Relaxed structures from a DFT study of Ti substituting for Ru at the Σ3 (111)[1-10] symmetric tilt grain boundary in CsCl-type RuAl

They can include metastable forms and reference structures, such as a clean host or a free molecule. Learned potentials proposed many of the starting structures, and made any amorphous part.

A periodic cell (Al56Ru55Ti), relaxed in r2SCAN with the first 20 atoms held:
112
Lattice="8.4373 0 0 4.2186 7.3069 0 0 0 24.9677" pbc="T T T"
Al 4.219 1.218 0
Al 8.437 1.218 0
Al 6.328 4.871 0
Al 10.547 4.871 0
Ru 2.109 0 1.16
Ru 6.328 0 1.16
Ru 4.219 3.653 1.16
Ru 8.437 3.653 1.16
Al 2.109 2.436 1.958
Al 6.328 2.436 1.958
Al 4.219 6.089 1.958
Al 8.437 6.089 1.958
Al 2.109 2.436 23.01
Al 6.328 2.436 23.01
Al 4.219 6.089 23.01
Al 8.437 6.089 23.01
Ru 2.109 0 23.808
Ru 6.328 0 23.808
Ru 4.219 3.653 23.808
Ru 8.437 3.653 23.808
Ru 4.22 1.217 2.611
Ru 8.436 1.218 2.611
Ru 6.328 4.868 2.61
Ru 10.547 4.87 2.608
Al 6.328 7.305 3.74
Al 4.218 3.651 3.754
Al 8.438 3.652 3.755
Al 10.547 7.304 3.754
Ru 2.11 2.433 4.486
Ru 6.328 2.434 4.486
Ru 4.219 6.087 4.486
Ru 8.437 6.088 4.486
Al 4.225 1.22 5.359
Al 8.431 1.22 5.359
Al 6.328 4.863 5.359
Al 10.546 4.87 5.358
Ru 2.109 0 6.218
Ru 4.208 3.659 6.246
Ru 8.448 3.659 6.246
Ru 10.547 7.294 6.246
Al 2.109 2.43 7.117
Al 6.328 2.436 7.09
Al 4.224 6.092 7.117
Al 8.432 6.092 7.116
Ru 4.211 1.214 7.988
Ru 8.445 1.215 7.988
Ru 6.328 4.88 7.989
Ru 10.547 4.873 8.027
Al 2.109 0.001 8.671
Al 6.328 0.005 8.742
Al 4.221 3.653 8.742
Al 8.435 3.654 8.743
Ru 6.328 2.436 9.746
Ru 2.109 2.318 9.985
Ru 4.323 6.149 9.987
Ru 8.334 6.15 9.986
Al 4.34 1.288 10.478
Al 8.317 1.288 10.479
Al 6.329 4.732 10.48
Al 10.546 4.871 10.552
Ti 2.11 0 11.315
Ru 4.197 3.666 11.354
Ru 8.46 3.666 11.354
Ru 10.547 7.281 11.353
Al 6.328 2.437 12.401
Al 2.109 2.497 12.577
Al 4.168 6.061 12.579
Al 8.489 6.062 12.579
Ru 2.108 0 13.571
Ru 6.328 0.028 13.677
Ru 4.242 3.639 13.677
Ru 8.412 3.639 13.678
Al 4.185 1.198 14.43
Al 8.47 1.199 14.431
Al 6.327 4.91 14.432
Al 10.546 4.872 14.472
Ru 6.327 2.437 15.054
Ru 2.109 2.464 15.136
Ru 4.195 6.077 15.138
Ru 8.46 6.076 15.137
Al 2.109 0.001 16.188
Al 6.328 0.002 16.254
Al 4.219 3.655 16.255
Al 8.437 3.655 16.255
Ru 4.213 1.216 16.97
Ru 8.442 1.216 16.971
Ru 6.328 4.878 16.972
Ru 10.546 4.872 17.012
Al 6.327 2.436 17.839
Al 2.109 2.434 17.855
Al 4.22 6.091 17.855
Al 8.435 6.091 17.855
Ru 2.109 0 18.715
Ru 6.328 0.004 18.737
Ru 4.222 3.651 18.737
Ru 8.433 3.651 18.737
Al 4.216 1.215 19.605
Al 8.44 1.215 19.605
Al 6.328 4.873 19.606
Al 10.546 4.87 19.62
Ru 2.109 2.433 20.48
Ru 6.328 2.434 20.478
Ru 4.219 6.088 20.479
Ru 8.436 6.088 20.48
Al 4.219 3.651 21.222
Al 8.436 3.651 21.222
Al 6.328 7.305 21.212
Al 10.546 7.306 21.222
Ru 4.218 1.217 22.353
Ru 8.438 1.217 22.353
Ru 6.328 4.871 22.353
Ru 10.546 4.87 22.353

A periodic cell (Al56Ru55Ti), relaxed in r2SCAN with the first 20 atoms held:
112
Lattice="8.4373 0 0 4.2186 7.3069 0 0 0 24.9677" pbc="T T T"
Al 4.219 1.218 0
Al 8.437 1.218 0
Al 6.328 4.871 0
Al 10.547 4.871 0
Ru 2.109 0 1.16
Ru 6.328 0 1.16
Ru 4.219 3.653 1.16
Ru 8.437 3.653 1.16
Al 2.109 2.436 1.958
Al 6.328 2.436 1.958
Al 4.219 6.089 1.958
Al 8.437 6.089 1.958
Al 2.109 2.436 23.01
Al 6.328 2.436 23.01
Al 4.219 6.089 23.01
Al 8.437 6.089 23.01
Ru 2.109 0 23.808
Ru 6.328 0 23.808
Ru 4.219 3.653 23.808
Ru 8.437 3.653 23.808
Ru 4.22 1.216 2.609
Ru 8.435 1.216 2.609
Ru 6.328 4.87 2.615
Ru 10.546 4.873 2.609
Al 4.221 3.653 3.745
Al 8.435 3.653 3.745
Al 6.328 7.303 3.745
Al 10.547 7.306 3.755
Ru 2.11 2.435 4.47
Ru 6.328 2.426 4.49
Ru 4.211 6.093 4.49
Ru 8.445 6.093 4.49
Al 6.328 4.871 5.324
Al 4.218 1.218 5.372
Al 8.438 1.218 5.371
Al 10.547 4.87 5.372
Ru 2.11 0 6.226
Ru 4.22 3.654 6.226
Ru 8.437 3.653 6.226
Ru 6.328 0.001 6.257
Al 2.11 2.437 7.034
Al 6.328 2.416 7.114
Al 4.2 6.101 7.113
Al 8.456 6.101 7.113
Ru 6.328 4.873 7.918
Ru 10.546 4.831 8.049
Ru 4.181 1.241 8.051
Ru 8.476 1.242 8.05
Al 4.297 3.701 8.693
Al 8.359 3.701 8.693
Al 6.328 7.218 8.693
Al 6.329 0.003 8.81
Ru 6.328 2.479 9.822
Ru 4.255 6.07 9.822
Ru 8.402 6.07 9.822
Ti 2.109 2.438 9.962
Al 6.328 4.872 10.483
Al 4.347 1.145 10.598
Al 8.31 1.144 10.598
Al 10.547 5.02 10.596
Ru 2.11 0.124 11.257
Ru 4.11 3.592 11.255
Ru 8.548 3.591 11.256
Ru 6.329 0.001 11.475
Al 6.328 2.439 12.455
Al 4.22 6.091 12.455
Al 8.436 6.09 12.454
Al 2.11 2.438 12.694
Ru 4.247 3.669 13.617
Ru 8.408 3.669 13.617
Ru 6.328 7.276 13.617
Ru 10.546 7.306 13.79
Al 6.327 4.872 14.445
Al 4.165 1.249 14.457
Al 8.49 1.248 14.456
Al 10.547 4.808 14.454
Ru 6.328 2.396 15.098
Ru 4.184 6.11 15.1
Ru 8.472 6.109 15.098
Ru 2.108 2.436 15.226
Al 4.224 3.658 16.214
Al 8.431 3.658 16.215
Al 6.328 7.3 16.215
Al 6.328 0.002 16.315
Ru 4.216 1.22 17
Ru 8.44 1.22 17
Ru 6.327 4.872 16.966
Ru 10.547 4.87 16.999
Al 6.328 2.439 17.849
Al 4.221 6.088 17.849
Al 8.434 6.087 17.848
Al 2.109 2.436 17.877
Ru 4.222 3.655 18.725
Ru 8.434 3.655 18.725
Ru 6.328 7.303 18.725
Ru 10.546 7.306 18.76
Al 4.215 1.219 19.618
Al 8.441 1.218 19.619
Al 6.328 4.87 19.604
Al 10.547 4.865 19.618
Ru 2.109 2.434 20.487
Ru 6.328 2.434 20.48
Ru 4.219 6.087 20.481
Ru 8.437 6.087 20.48
Al 4.22 3.652 21.217
Al 8.435 3.652 21.217
Al 6.328 7.303 21.217
Al 10.546 7.305 21.234
Ru 4.218 1.217 22.354
Ru 8.438 1.217 22.354
Ru 6.328 4.871 22.353
Ru 10.547 4.87 22.354

A slab (Al56Ru55Ti, net moment 4.8 μB), relaxed in r2SCAN with the first 20 atoms held:
112
Lattice="8.4373 0 0 4.2186 7.3069 0 0 0 36.33" pbc="T T F"
Al 2.105 2.441 15.773
Al 6.323 2.441 15.773
Al 4.214 6.095 15.773
Al 8.433 6.095 15.773
Ru 2.105 0.006 16.574
Ru 6.323 0.006 16.574
Ru 4.214 3.659 16.574
Ru 8.433 3.659 16.574
Al 4.214 1.224 17.731
Al 8.433 1.224 17.731
Al 6.323 4.877 17.731
Al 10.542 4.877 17.731
Ru 2.105 0.006 18.892
Ru 6.323 0.006 18.892
Ru 4.214 3.659 18.892
Ru 8.433 3.659 18.892
Al 2.105 2.441 19.678
Al 6.323 2.441 19.678
Al 4.214 6.095 19.678
Al 8.433 6.095 19.678
Ru 10.583 7.289 6.282
Ru 2.146 0.281 6.518
Ru 3.997 3.484 6.517
Ru 8.465 3.64 6.581
Al 4.432 1.096 7.168
Al 8.301 1.114 7.19
Al 6.201 4.946 7.191
Al 10.573 5.045 7.192
Ti 2.159 2.409 7.641
Ru 6.367 2.526 7.927
Ru 8.381 6.012 7.926
Ru 4.209 6.099 8.025
Al 6.306 0.016 8.874
Al 4.273 3.704 8.972
Al 8.414 3.67 9.038
Al 6.316 7.24 8.972
Ru 4.198 1.234 9.724
Ru 8.442 1.225 9.764
Ru 6.335 4.871 9.788
Ru 10.546 4.869 9.765
Al 6.32 2.436 10.611
Al 4.222 6.091 10.633
Al 8.436 6.102 10.61
Al 2.104 2.442 10.664
Ru 2.107 0.014 11.479
Ru 6.324 0.005 11.469
Ru 4.208 3.654 11.479
Ru 8.435 3.658 11.504
Al 4.215 1.223 12.373
Al 8.434 1.224 12.39
Al 6.319 4.88 12.393
Al 10.543 4.876 12.391
Ru 6.322 2.437 13.236
Ru 4.209 6.098 13.242
Ru 8.436 6.098 13.236
Ru 2.107 2.44 13.254
Al 2.105 0.002 13.978
Al 6.321 0.007 13.971
Al 4.218 3.66 13.978
Al 8.43 3.661 13.99
Ru 4.215 1.223 15.111
Ru 8.43 1.223 15.113
Ru 6.323 4.878 15.103
Ru 10.542 4.88 15.113
Ru 4.214 1.224 20.356
Ru 8.432 1.224 20.355
Ru 6.323 4.877 20.354
Ru 10.542 4.877 20.355
Al 2.105 0.005 21.484
Al 6.323 0.005 21.484
Al 4.214 3.658 21.484
Al 8.433 3.658 21.483
Ru 2.105 2.441 22.214
Ru 6.323 2.441 22.214
Ru 4.214 6.094 22.214
Ru 8.433 6.094 22.214
Al 4.214 1.223 23.081
Al 8.433 1.223 23.081
Al 6.323 4.877 23.08
Al 10.542 4.877 23.081
Ru 2.105 0.006 23.98
Ru 6.323 0.006 23.981
Ru 4.214 3.659 23.98
Ru 8.433 3.659 23.98
Al 2.105 2.441 24.809
Al 6.323 2.441 24.809
Al 4.214 6.094 24.809
Al 8.433 6.094 24.809
Ru 4.214 1.222 25.696
Ru 8.433 1.222 25.696
Ru 6.323 4.876 25.696
Ru 10.542 4.876 25.696
Al 2.105 0.004 26.571
Al 6.323 0.004 26.571
Al 4.214 3.658 26.571
Al 8.433 3.658 26.571
Ru 2.105 2.439 27.387
Ru 6.323 2.439 27.387
Ru 4.214 6.093 27.387
Ru 8.433 6.093 27.387
Al 4.214 1.222 28.251
Al 8.433 1.222 28.251
Al 6.323 4.875 28.251
Al 10.542 4.876 28.251
Ru 2.105 0.004 29.178
Ru 6.323 0.004 29.178
Ru 4.214 3.657 29.178
Ru 8.433 3.657 29.178
Al 2.105 2.438 29.837
Al 6.323 2.438 29.837
Al 4.214 6.091 29.837
Al 8.432 6.091 29.837

A slab (Al56Ru55Ti, net moment 5.4 μB), relaxed in r2SCAN with the first 20 atoms held:
112
Lattice="8.4373 0 0 4.2186 7.3069 0 0 0 36.33" pbc="T T F"
Al 2.105 2.441 15.773
Al 6.323 2.441 15.773
Al 4.214 6.095 15.773
Al 8.433 6.095 15.773
Ru 2.105 0.006 16.574
Ru 6.323 0.006 16.574
Ru 4.214 3.659 16.574
Ru 8.433 3.659 16.574
Al 4.214 1.224 17.731
Al 8.433 1.224 17.731
Al 6.323 4.877 17.731
Al 10.542 4.877 17.731
Ru 2.105 0.006 18.892
Ru 6.323 0.006 18.892
Ru 4.214 3.659 18.892
Ru 8.433 3.659 18.892
Al 2.105 2.441 19.678
Al 6.323 2.441 19.678
Al 4.214 6.095 19.678
Al 8.433 6.095 19.678
Ti 2.104 2.44 5.706
Ru 2.104 0.035 6.417
Ru 4.189 3.646 6.419
Ru 8.457 3.645 6.418
Ru 6.323 0.007 6.537
Al 4.162 1.253 7.217
Al 8.484 1.254 7.217
Al 10.541 4.818 7.217
Al 6.323 4.878 7.219
Ru 6.323 2.377 7.886
Ru 4.157 6.127 7.887
Ru 8.488 6.128 7.888
Ru 2.104 2.442 8.115
Al 4.226 3.668 8.935
Al 8.42 3.668 8.935
Al 6.323 7.3 8.935
Al 6.323 0.006 9.014
Ru 6.323 4.878 9.728
Ru 4.21 1.227 9.777
Ru 8.436 1.227 9.777
Ru 10.542 4.873 9.778
Al 6.323 2.446 10.599
Al 4.217 6.094 10.599
Al 8.43 6.094 10.599
Al 2.104 2.442 10.699
Ru 6.323 0.006 11.499
Ru 4.222 3.664 11.474
Ru 8.424 3.664 11.474
Ru 6.323 7.304 11.474
Al 4.209 1.227 12.389
Al 8.438 1.227 12.389
Al 6.323 4.877 12.371
Al 10.542 4.872 12.389
Ru 6.323 2.441 13.236
Ru 4.213 6.096 13.236
Ru 8.434 6.096 13.236
Ru 2.105 2.442 13.257
Al 2.105 0 13.975
Al 6.323 0.006 13.988
Al 4.219 3.662 13.976
Al 8.428 3.662 13.975
Ru 4.214 1.224 15.108
Ru 8.433 1.224 15.109
Ru 6.324 4.878 15.107
Ru 10.542 4.878 15.109
Ru 4.212 1.222 20.351
Ru 8.435 1.222 20.351
Ru 6.324 4.88 20.351
Ru 10.542 4.877 20.35
Al 2.105 0.004 21.486
Al 6.323 0.006 21.483
Al 4.215 3.657 21.483
Al 8.431 3.657 21.483
Ru 2.105 2.435 22.216
Ru 6.323 2.44 22.208
Ru 4.218 6.097 22.216
Ru 8.428 6.097 22.216
Al 4.216 1.224 23.084
Al 8.43 1.224 23.084
Al 6.323 4.873 23.083
Al 10.542 4.876 23.05
Ru 2.105 0.005 23.989
Ru 4.206 3.663 23.98
Ru 8.44 3.663 23.98
Ru 10.542 7.303 23.979
Al 2.105 2.433 24.837
Al 6.323 2.44 24.784
Al 4.221 6.099 24.837
Al 8.425 6.099 24.836
Ru 10.542 4.877 25.629
Ru 4.199 1.215 25.696
Ru 8.448 1.215 25.696
Ru 6.323 4.892 25.697
Al 6.323 0.006 26.533
Al 4.213 3.659 26.535
Al 8.434 3.659 26.535
Al 2.105 0.005 26.589
Ru 6.323 2.442 27.333
Ru 2.105 2.42 27.489
Ru 4.23 6.104 27.488
Ru 8.416 6.104 27.488
Al 10.542 4.876 28.082
Al 4.209 1.221 28.239
Al 8.438 1.221 28.239
Al 6.323 4.884 28.239
Ru 6.323 0.069 29.107
Ru 4.272 3.625 29.11
Ru 8.375 3.625 29.11
Al 6.323 2.439 29.886
Al 2.105 3.034 29.997
Al 3.704 5.799 29.995
Al 8.942 5.799 29.995

A slab (Al56Ru55Ti, net moment 4.9 μB), relaxed in r2SCAN with the first 20 atoms held:
112
Lattice="8.4373 0 0 4.2186 7.3069 0 0 0 36.33" pbc="T T F"
Al 2.105 2.441 15.773
Al 6.323 2.441 15.773
Al 4.214 6.095 15.773
Al 8.433 6.095 15.773
Ru 2.105 0.006 16.574
Ru 6.323 0.006 16.574
Ru 4.214 3.659 16.574
Ru 8.433 3.659 16.574
Al 4.214 1.224 17.731
Al 8.433 1.224 17.731
Al 6.323 4.877 17.731
Al 10.542 4.877 17.731
Ru 2.105 0.006 18.892
Ru 6.323 0.006 18.892
Ru 4.214 3.659 18.892
Ru 8.433 3.659 18.892
Al 2.105 2.441 19.678
Al 6.323 2.441 19.678
Al 4.214 6.095 19.678
Al 8.433 6.095 19.678
Ru 8.429 3.897 6.449
Ru 10.748 7.208 6.45
Ti 2.106 0.009 6.529
Ru 4.011 3.542 6.45
Al 4.464 1.177 7.187
Al 8.355 1.472 7.186
Al 6.153 4.689 7.186
Al 10.542 4.885 7.321
Ru 2.199 2.27 7.789
Ru 8.226 6.109 7.784
Ru 4.325 6.273 7.785
Ru 6.324 2.445 8.043
Al 8.458 3.646 8.932
Al 4.219 3.698 8.933
Al 10.512 7.304 8.933
Al 2.105 0.012 9.125
Ru 4.212 1.228 9.738
Ru 8.434 1.227 9.738
Ru 6.325 4.884 9.737
Ru 10.542 4.881 9.817
Al 2.103 2.415 10.614
Al 6.323 2.446 10.64
Al 4.242 6.113 10.613
Al 8.408 6.116 10.613
Ru 2.105 0.009 11.544
Ru 4.195 3.675 11.462
Ru 8.453 3.674 11.462
Ru 10.542 7.293 11.462
Al 4.227 1.234 12.367
Al 8.42 1.234 12.367
Al 6.323 4.865 12.367
Al 10.542 4.88 12.437
Ru 2.106 2.437 13.244
Ru 6.324 2.444 13.235
Ru 4.22 6.102 13.244
Ru 8.427 6.1 13.244
Al 2.105 0.008 14.013
Al 6.323 0.009 13.969
Al 4.215 3.661 13.968
Al 8.432 3.66 13.968
Ru 4.22 1.229 15.109
Ru 8.427 1.228 15.109
Ru 6.324 4.871 15.11
Ru 10.542 4.878 15.121
Ru 4.214 1.224 20.355
Ru 8.432 1.224 20.354
Ru 6.324 4.877 20.355
Ru 10.542 4.877 20.356
Al 2.105 0.005 21.482
Al 6.323 0.005 21.484
Al 4.214 3.659 21.484
Al 8.433 3.659 21.484
Ru 2.105 2.441 22.214
Ru 6.323 2.441 22.214
Ru 4.214 6.095 22.214
Ru 8.432 6.095 22.214
Al 4.214 1.223 23.08
Al 8.433 1.223 23.08
Al 6.323 4.877 23.08
Al 10.542 4.877 23.08
Ru 2.105 0.006 23.98
Ru 6.323 0.005 23.981
Ru 4.214 3.659 23.981
Ru 8.433 3.659 23.981
Al 2.105 2.441 24.809
Al 6.323 2.441 24.809
Al 4.214 6.094 24.809
Al 8.432 6.094 24.809
Ru 4.214 1.222 25.696
Ru 8.433 1.222 25.696
Ru 6.323 4.875 25.696
Ru 10.542 4.875 25.696
Al 2.105 0.004 26.57
Al 6.323 0.004 26.571
Al 4.214 3.658 26.571
Al 8.433 3.658 26.571
Ru 2.105 2.439 27.387
Ru 6.323 2.439 27.387
Ru 4.214 6.093 27.387
Ru 8.433 6.093 27.387
Al 4.214 1.222 28.251
Al 8.433 1.222 28.251
Al 6.323 4.875 28.251
Al 10.542 4.875 28.25
Ru 2.105 0.004 29.177
Ru 6.323 0.004 29.178
Ru 4.214 3.658 29.178
Ru 8.433 3.658 29.178
Al 2.105 2.438 29.837
Al 6.323 2.438 29.837
Al 4.214 6.092 29.837
Al 8.432 6.092 29.837
